Relaxed structures from a DFT study of these cases:
- the reaction [C2H3O2]* + MoO2Cl2 → Cl* + [C2H3O2]MoO2Cl* at a full inhibitor layer of acetic acid (bound by AcOH + OH* → C2H3O2* + H2O; 6.7 per nm²), less one molecule per cell, on amorphous HfO2 with 6.7 OH per nm²
- the reaction O-H* + MoO2Cl2 → O-MoO2Cl* + HCl at a full inhibitor layer of acetic acid (bound by AcOH + OH* → C2H3O2* + H2O; 6.7 per nm²), less one molecule per cell, on amorphous HfO2 with 6.7 OH per nm²
- the reaction MoO2Cl2 → MoO2Cl* + Cl* at a full inhibitor layer of acetic acid (bound by AcOH + OH* → C2H3O2* + H2O; 6.7 per nm²), less one molecule per cell, on amorphous HfO2 with 6.7 OH per nm²
- MoO2Cl2 adsorbed on a full inhibitor layer of acetic acid (bound by AcOH + OH* → C2H3O2* + H2O; 6.7 per nm²), less one molecule per cell, on amorphous HfO2 with 6.7 OH per nm²
- MoO2Cl2 adsorbed on a full inhibitor layer of acetic acid (bound by AcOH + OH* → C2H3O2* + H2O; 6.7 per nm²) on amorphous HfO2 with 6.7 OH per nm²

They can include metastable forms and reference structures, such as a clean host or a free molecule. Learned potentials proposed many of the starting structures, and made any amorphous part.

A slab (C14Cl2H28Hf28MoO72), relaxed in r2SCAN+rVV10 with the first 49 atoms held:
145
Lattice="11.0452 0 0 -0.3012 10.8186 0 0 0 30" pbc="T T F"
H 3.936 6.808 6
O 4.147 7.473 6.655
H 0.503 1.544 7.021
H 2.618 3.776 7.005
O 1.034 0.885 7.479
O 1.971 3.436 7.627
H 6.892 8.544 7.691
O 1.544 9.102 7.87
O 9.528 8.735 8.066
Hf 3.057 7.979 8.209
H 4.377 10.627 8.22
O 2.018 6.307 8.3
O 4.565 9.685 8.312
O 6.901 8.257 8.61
Hf -0.088 9.996 8.559
O 10.165 4.413 8.75
Hf 2.333 1.742 8.914
O 4.261 1.958 8.916
Hf 1.026 4.792 8.981
H 6.879 6.044 8.958
O 9.872 0.572 9.287
O 6.962 5.309 9.578
O 7.571 2.533 9.751
Hf 8.725 8.243 9.782
O 1.72 0.124 9.932
Hf 5.617 9.168 10.042
O 1.548 3.061 10.13
Hf 8.717 4.309 10.109
O 3.958 7.954 10.117
Hf 5.618 2.347 10.356
O 9.403 6.454 10.389
O 10.53 9.066 10.431
O 5.564 0.263 10.567
Hf 8.797 1.012 10.78
O 7.66 9.826 10.836
O 0.983 5.385 10.872
O 5.046 4.194 10.951
O 6.887 7.56 10.973
O 9.74 2.813 11.216
Hf 6.206 5.764 11.69
O 1.466 8.172 11.661
Hf 0.733 10.249 11.7
Hf -0.152 6.857 11.828
Hf 0.517 3.438 11.92
O 7.726 4.499 11.956
O 4.279 2.079 12.061
O 6.846 1.814 12.203
Hf 3.387 7.977 12.179
O 5.192 9.052 12.168
O 9.974 0.147 12.191
O 0.993 1.486 12.321
O 4.182 6.107 12.341
O 2.814 10.172 12.543
O 10.309 5.036 12.611
Hf 5.194 0.302 12.665
Hf 4.029 3.991 12.704
O 9.402 8.08 12.782
Hf 7.401 8.669 12.78
O 2.129 3.871 13.289
O 6.802 6.817 13.505
O 6.675 10.445 13.522
Hf 7.378 3.137 13.657
O 0.416 9.857 13.683
O 5.633 4.115 13.759
Hf 10.657 1.024 13.895
O 0.452 6.841 13.924
O 8.729 1.684 14.224
O 10.887 3.082 14.153
O 3.07 8.136 14.211
O 4.283 0.496 14.524
Hf 10.271 5.101 14.587
Hf 2.236 10.073 14.62
O 8.295 4.591 14.811
Hf 10.188 8.602 14.878
O 7.952 8.74 14.859
O 1.472 1.081 15.008
Hf 7.879 0.113 15.25
Hf 1.689 3.065 15.164
O 9.584 10.558 15.245
O 6.501 1.834 15.334
O 3.645 5.676 15.444
Hf 1.954 6.847 15.358
O 9.455 6.746 15.451
Hf 7.456 6.791 15.481
O 0.968 4.948 15.667
O 1.113 8.646 15.785
O 3.587 3.007 15.876
O 5.652 7.742 16.111
O 5.718 9.964 16.112
Hf 4.827 1.387 16.271
H 7.596 4.507 16.378
O 3.004 10.523 16.647
C 5.44 8.855 16.673
O 9.859 8.809 16.994
Hf 3.787 4.827 17.142
O 7.297 5.172 17.052
O 0.924 2.62 17.161
O 8.093 0.414 17.401
O 7.889 7.847 17.403
O 2.454 6.55 17.497
C 2.754 0.185 17.728
O 5.116 3.247 17.734
H 0.375 10.792 17.714
C 8.942 8.456 17.768
O 9.758 4.298 17.898
O 6.012 0.885 18.041
O 0.294 6.716 17.953
H 3.997 8.189 18.08
C 4.869 8.838 18.05
H 1.199 9.316 18.083
O 3.314 1.177 18.221
C 1.332 3.123 18.226
C 7.223 0.624 18.292
O 2.279 3.988 18.259
C 1.225 10.386 18.274
C 1.425 6.655 18.368
H 4.646 9.826 18.426
Mo 8.355 4.71 18.747
H 5.627 8.36 18.675
C 5.677 3.177 18.886
O 6.924 3.269 18.967
Cl 5.03 5.843 19.036
C 9.169 8.817 19.206
O 8.501 6.259 19.349
H 9.482 9.857 19.252
H 1.112 10.63 19.327
H 10.952 2.065 19.404
C 0.76 2.722 19.536
H 9.994 8.197 19.556
C 7.604 0.535 19.738
C 1.8 6.736 19.814
H 8.303 8.627 19.83
H 8.663 0.725 19.882
H 3.876 3.251 20.024
H 2.46 7.591 19.977
H 1.543 2.222 20.11
C 4.889 2.872 20.111
H 0.451 3.609 20.089
H 2.366 5.853 20.107
H 7.076 10.345 20.085
H 4.83 1.784 20.184
H 7.028 1.235 20.332
H 0.901 6.83 20.419
Cl 8.925 3.785 20.867
H 5.399 3.275 20.983

A slab (C14Cl2H28Hf28MoO72), relaxed in r2SCAN+rVV10 with the first 49 atoms held:
145
Lattice="11.0452 0 0 -0.3012 10.8186 0 0 0 30" pbc="T T F"
H 3.936 6.808 6
O 4.147 7.473 6.655
H 0.503 1.544 7.021
H 2.618 3.776 7.005
O 1.034 0.885 7.479
O 1.971 3.436 7.627
H 6.892 8.544 7.691
O 1.544 9.102 7.87
O 9.528 8.735 8.066
Hf 3.057 7.979 8.209
H 4.377 10.627 8.22
O 2.018 6.307 8.3
O 4.565 9.685 8.312
O 6.901 8.257 8.61
Hf -0.088 9.996 8.559
O 10.165 4.413 8.75
Hf 2.333 1.742 8.914
O 4.261 1.958 8.916
Hf 1.026 4.792 8.981
H 6.879 6.044 8.958
O 9.872 0.572 9.287
O 6.962 5.309 9.578
O 7.571 2.533 9.751
Hf 8.725 8.243 9.782
O 1.72 0.124 9.932
Hf 5.617 9.168 10.042
O 1.548 3.061 10.13
Hf 8.717 4.309 10.109
O 3.958 7.954 10.117
Hf 5.618 2.347 10.356
O 9.403 6.454 10.389
O 10.53 9.066 10.431
O 5.564 0.263 10.567
Hf 8.797 1.012 10.78
O 7.66 9.826 10.836
O 0.983 5.385 10.872
O 5.046 4.194 10.951
O 6.887 7.56 10.973
O 9.74 2.813 11.216
Hf 6.206 5.764 11.69
O 1.466 8.172 11.661
Hf 0.733 10.249 11.7
Hf -0.152 6.857 11.828
Hf 0.517 3.438 11.92
O 7.726 4.499 11.956
O 4.279 2.079 12.061
O 6.846 1.814 12.203
Hf 3.387 7.977 12.179
O 5.192 9.052 12.168
O 9.974 0.165 12.205
O 0.998 1.49 12.323
O 4.185 6.108 12.342
O 10.296 5.019 12.579
O 2.812 10.168 12.55
Hf 5.187 0.3 12.672
Hf 4.018 3.992 12.697
O 9.397 8.092 12.776
Hf 7.393 8.681 12.775
O 2.126 3.877 13.298
O 6.788 6.81 13.462
O 6.682 10.456 13.509
Hf 7.372 3.124 13.675
O 0.412 9.888 13.68
O 5.612 4.093 13.781
Hf 10.699 1.04 13.916
O 0.444 6.826 13.891
O 8.758 1.697 14.225
O 10.936 3.089 14.194
O 3.026 8.117 14.223
Hf 10.247 5.083 14.549
O 4.312 0.406 14.554
Hf 2.225 10.066 14.631
O 8.271 4.622 14.817
Hf 10.141 8.61 14.851
O 7.937 8.735 14.863
O 1.52 1.138 15.035
Hf 7.913 0.105 15.233
Hf 1.744 3.14 15.222
O 3.432 5.537 15.326
O 9.616 10.56 15.275
O 6.521 1.807 15.351
Hf 7.444 6.647 15.39
O 9.45 6.734 15.382
Hf 1.871 6.854 15.367
O 0.854 4.994 15.729
O 3.734 2.863 15.823
O 1.021 8.669 15.754
O 5.659 7.783 15.998
O 5.745 9.989 16.13
Hf 4.909 1.225 16.326
O 6.307 5.224 16.531
C 5.608 8.832 16.673
O 3.024 10.384 16.69
H 6.899 4.506 16.803
Hf 4.326 4.65 16.756
O 9.76 8.661 17.033
O 1.057 2.743 17.236
O 8.177 0.392 17.354
O 7.955 7.38 17.419
H 0.685 0.049 17.629
O 2.078 7.011 17.55
C 2.772 0.135 17.727
C 8.958 8.071 17.79
O 5.323 3.152 17.921
O 6.131 0.819 18.134
O 2.634 4.076 18.052
H 1.109 9.368 18.133
O 3.386 1.11 18.198
C 1.625 3.326 18.197
O 4.025 6.145 18.184
C 5.428 8.755 18.156
C 7.356 0.577 18.298
C 1.182 10.447 18.253
C 2.916 6.722 18.434
H 5.324 7.727 18.467
H 4.597 9.376 18.49
H 6.329 9.152 18.618
O 9.388 4.966 19.045
C 5.907 3.224 19.071
O 7.111 3.526 19.15
C 9.244 8.195 19.26
H 1.04 10.776 19.28
H 10.003 7.45 19.512
H 9.663 9.178 19.469
H 0.183 2.534 19.566
C 1.089 3.133 19.58
C 7.864 0.444 19.699
H 8.889 0.801 19.764
C 2.638 7.067 19.861
H 8.367 8.002 19.873
H 0.878 4.105 20.028
H 1.699 7.604 19.967
H 7.562 10.205 19.97
H 4.559 1.994 20.12
H 1.854 2.642 20.185
C 5.06 2.951 20.268
H 4.282 3.717 20.313
H 3.467 7.655 20.259
H 7.23 0.977 20.4
Mo 8.452 4.871 20.439
H 2.608 6.14 20.437
Cl 6.474 6.068 20.474
H 5.644 2.961 21.185
O 9.261 5.894 21.504
Cl 8.822 2.958 21.647

A slab (C14H28Hf28O70), relaxed in r2SCAN+rVV10 with the first 49 atoms held:
140
Lattice="11.0452 0 0 -0.3012 10.8186 0 0 0 30" pbc="T T F"
H 3.936 6.808 6
O 4.147 7.473 6.655
H 0.503 1.544 7.021
H 2.618 3.776 7.005
O 1.034 0.885 7.479
O 1.971 3.436 7.627
H 6.892 8.544 7.691
O 1.544 9.102 7.87
O 9.528 8.735 8.066
Hf 3.057 7.979 8.209
H 4.377 10.627 8.22
O 2.018 6.307 8.3
O 4.565 9.685 8.312
O 6.901 8.257 8.61
Hf -0.088 9.996 8.559
O 10.165 4.413 8.75
Hf 2.333 1.742 8.914
O 4.261 1.958 8.916
Hf 1.026 4.792 8.981
H 6.879 6.044 8.958
O 9.872 0.572 9.287
O 6.962 5.309 9.578
O 7.571 2.533 9.751
Hf 8.725 8.243 9.782
O 1.72 0.124 9.932
Hf 5.617 9.168 10.042
O 1.548 3.061 10.13
Hf 8.717 4.309 10.109
O 3.958 7.954 10.117
Hf 5.618 2.347 10.356
O 9.403 6.454 10.389
O 10.53 9.066 10.431
O 5.564 0.263 10.567
Hf 8.797 1.012 10.78
O 7.66 9.826 10.836
O 0.983 5.385 10.872
O 5.046 4.194 10.951
O 6.887 7.56 10.973
O 9.74 2.813 11.216
Hf 6.206 5.764 11.69
O 1.466 8.172 11.661
Hf 0.733 10.249 11.7
Hf -0.152 6.857 11.828
Hf 0.517 3.438 11.92
O 7.726 4.499 11.956
O 4.279 2.079 12.061
O 6.846 1.814 12.203
Hf 3.387 7.977 12.179
O 5.192 9.052 12.168
O 9.975 0.177 12.215
O 1 1.496 12.328
O 4.173 6.111 12.334
O 2.8 10.161 12.546
O 10.298 5.014 12.573
Hf 5.199 0.302 12.662
Hf 4.012 3.999 12.678
O 9.395 8.093 12.784
Hf 7.391 8.681 12.78
O 2.134 3.883 13.326
O 6.76 6.823 13.468
O 6.682 10.456 13.508
Hf 7.349 3.116 13.693
O 5.605 4.131 13.74
O 0.401 9.894 13.685
Hf 10.719 1.049 13.933
O 0.429 6.82 13.898
O 8.774 1.706 14.224
O 10.956 3.096 14.222
O 3.005 8.106 14.229
O 4.3 0.372 14.532
Hf 10.232 5.081 14.543
Hf 2.208 10.049 14.631
O 8.257 4.631 14.791
Hf 10.119 8.603 14.861
O 7.929 8.744 14.871
O 1.558 1.169 15.04
Hf 7.928 0.118 15.222
O 6.48 1.818 15.25
Hf 1.771 3.184 15.259
O 9.628 10.56 15.297
O 3.386 5.522 15.444
Hf 7.41 6.602 15.389
O 9.423 6.73 15.382
Hf 1.851 6.845 15.389
O 0.815 4.998 15.755
O 0.988 8.674 15.762
O 3.778 2.89 15.999
O 5.664 7.861 16.063
O 5.804 10.067 16.212
Hf 4.893 1.203 16.261
O 6.246 5.201 16.51
C 5.674 8.895 16.745
O 3.032 10.361 16.684
Hf 4.307 4.7 16.937
O 9.696 8.613 17.12
H 6.85 4.726 17.163
O 8.2 0.629 17.293
O 1.076 2.748 17.264
O 7.919 7.265 17.408
H 0.723 0.136 17.64
O 1.944 7.035 17.572
C 2.81 0.136 17.727
C 8.922 7.932 17.824
O 6.18 1.236 18.029
O 2.535 4.182 18.128
H 1.087 9.417 18.118
C 7.402 0.978 18.206
O 3.46 1.088 18.193
C 1.569 3.379 18.238
O 3.964 6.358 18.215
C 5.576 8.871 18.241
C 1.204 10.491 18.253
C 2.822 6.862 18.449
O 5.239 3.798 18.616
O 7.446 4.1 18.554
H 5.534 7.856 18.614
H 6.456 9.381 18.639
H 4.708 9.45 18.562
C 6.389 3.93 19.179
C 9.181 7.86 19.308
H 1.08 10.813 19.286
H 9.572 6.864 19.529
C 7.966 1.066 19.594
H 0.19 2.433 19.576
C 0.973 3.186 19.598
H 9.904 8.612 19.615
H 8.684 0.261 19.749
H 8.501 2.015 19.67
H 0.555 4.138 19.935
C 2.528 7.265 19.861
H 8.248 7.965 19.863
H 1.531 7.687 19.953
H 3.276 7.987 20.194
H 7.178 1.041 20.342
H 1.764 2.905 20.294
H 2.629 6.383 20.496
C 6.368 3.901 20.685
H 5.773 3.057 21.033
H 5.867 4.809 21.03
H 7.374 3.866 21.097

A slab (C14Cl2H28Hf28MoO72), relaxed in r2SCAN+rVV10 with the first 49 atoms held:
145
Lattice="11.0452 0 0 -0.3012 10.8186 0 0 0 30" pbc="T T F"
H 3.936 6.808 6
O 4.147 7.473 6.655
H 0.503 1.544 7.021
H 2.618 3.776 7.005
O 1.034 0.885 7.479
O 1.971 3.436 7.627
H 6.892 8.544 7.691
O 1.544 9.102 7.87
O 9.528 8.735 8.066
Hf 3.057 7.979 8.209
H 4.377 10.627 8.22
O 2.018 6.307 8.3
O 4.565 9.685 8.312
O 6.901 8.257 8.61
Hf -0.088 9.996 8.559
O 10.165 4.413 8.75
Hf 2.333 1.742 8.914
O 4.261 1.958 8.916
Hf 1.026 4.792 8.981
H 6.879 6.044 8.958
O 9.872 0.572 9.287
O 6.962 5.309 9.578
O 7.571 2.533 9.751
Hf 8.725 8.243 9.782
O 1.72 0.124 9.932
Hf 5.617 9.168 10.042
O 1.548 3.061 10.13
Hf 8.717 4.309 10.109
O 3.958 7.954 10.117
Hf 5.618 2.347 10.356
O 9.403 6.454 10.389
O 10.53 9.066 10.431
O 5.564 0.263 10.567
Hf 8.797 1.012 10.78
O 7.66 9.826 10.836
O 0.983 5.385 10.872
O 5.046 4.194 10.951
O 6.887 7.56 10.973
O 9.74 2.813 11.216
Hf 6.206 5.764 11.69
O 1.466 8.172 11.661
Hf 0.733 10.249 11.7
Hf -0.152 6.857 11.828
Hf 0.517 3.438 11.92
O 7.726 4.499 11.956
O 4.279 2.079 12.061
O 6.846 1.814 12.203
Hf 3.387 7.977 12.179
O 5.192 9.052 12.168
O 9.958 0.174 12.227
O 0.989 1.479 12.31
O 4.187 6.107 12.34
O 2.8 10.147 12.547
Hf 5.206 0.304 12.646
O 10.291 5.02 12.57
Hf 4.019 4.01 12.697
O 9.401 8.083 12.779
Hf 7.405 8.693 12.774
O 2.126 3.825 13.268
O 6.771 6.835 13.455
O 6.672 10.457 13.542
Hf 7.379 3.131 13.67
O 0.401 9.884 13.685
O 5.62 4.097 13.764
Hf 10.738 1.065 13.938
O 0.434 6.816 13.92
O 8.782 1.713 14.237
O -0.088 3.111 14.205
O 2.995 8.064 14.231
O 4.293 0.386 14.51
Hf 10.214 5.091 14.54
Hf 2.19 10.04 14.619
O 8.234 4.657 14.796
O 7.963 8.769 14.847
Hf 10.138 8.607 14.878
O 1.578 1.191 15.011
Hf 7.947 0.121 15.233
Hf 1.808 3.24 15.241
O 6.526 1.8 15.254
O 3.274 5.225 15.29
O 9.645 10.571 15.292
Hf 7.409 6.646 15.374
O 9.425 6.741 15.407
Hf 1.85 6.804 15.438
O 0.778 4.972 15.758
O 5.632 8.049 15.811
O 1.036 8.679 15.775
O 3.756 2.854 16.072
Hf 4.915 1.221 16.179
O 5.833 10.18 16.398
O 6.168 5.406 16.573
C 5.607 8.917 16.687
O 2.98 10.425 16.661
Hf 4.249 4.765 16.941
O 9.718 8.689 17.098
O 8.329 0.666 17.343
O 1.12 2.784 17.318
O 3.187 6.788 17.315
O 7.85 7.468 17.323
H 6.632 5.372 17.5
O 1.04 6.87 17.675
C 8.862 8.091 17.786
C 2.834 10.777 17.872
Cl 5.88 2.816 18.134
O 2.549 4.275 18.129
C 5.363 8.601 18.121
C 1.5 3.57 18.226
C 2.18 6.904 18.154
H 1.133 9.566 18.238
O 4.107 0.636 18.333
H 5.279 7.535 18.265
H 1.207 0.481 18.359
C 8.019 0.837 18.529
H 4.454 9.089 18.465
C 1.594 10.482 18.614
H 6.171 9.021 18.713
O 6.91 0.371 19.016
H 9.939 1.573 18.985
O 4.812 5.402 18.955
O 7.04 5.388 18.987
H 10.745 4.119 19.18
C 9.008 8.097 19.282
C 8.946 1.583 19.425
H 8.597 2.619 19.485
C 0.677 3.722 19.465
C 5.943 5.49 19.563
C 2.431 7.097 19.608
H 9.12 7.064 19.616
H 9.866 8.692 19.586
H 8.096 8.474 19.749
H 1.764 10.48 19.689
H 3.109 7.936 19.771
H 0.522 2.751 19.934
H 2.945 6.212 19.985
H 1.49 7.264 20.128
Mo 5.461 1.171 20.197
H 1.16 4.392 20.17
H 8.938 1.178 20.436
Cl 3.622 2.485 20.699
O 4.7 10.504 20.846
C 5.872 5.739 21.042
H 5.352 6.682 21.226
O 6.52 1.862 21.306
H 5.285 4.948 21.512
H 6.866 5.776 21.48
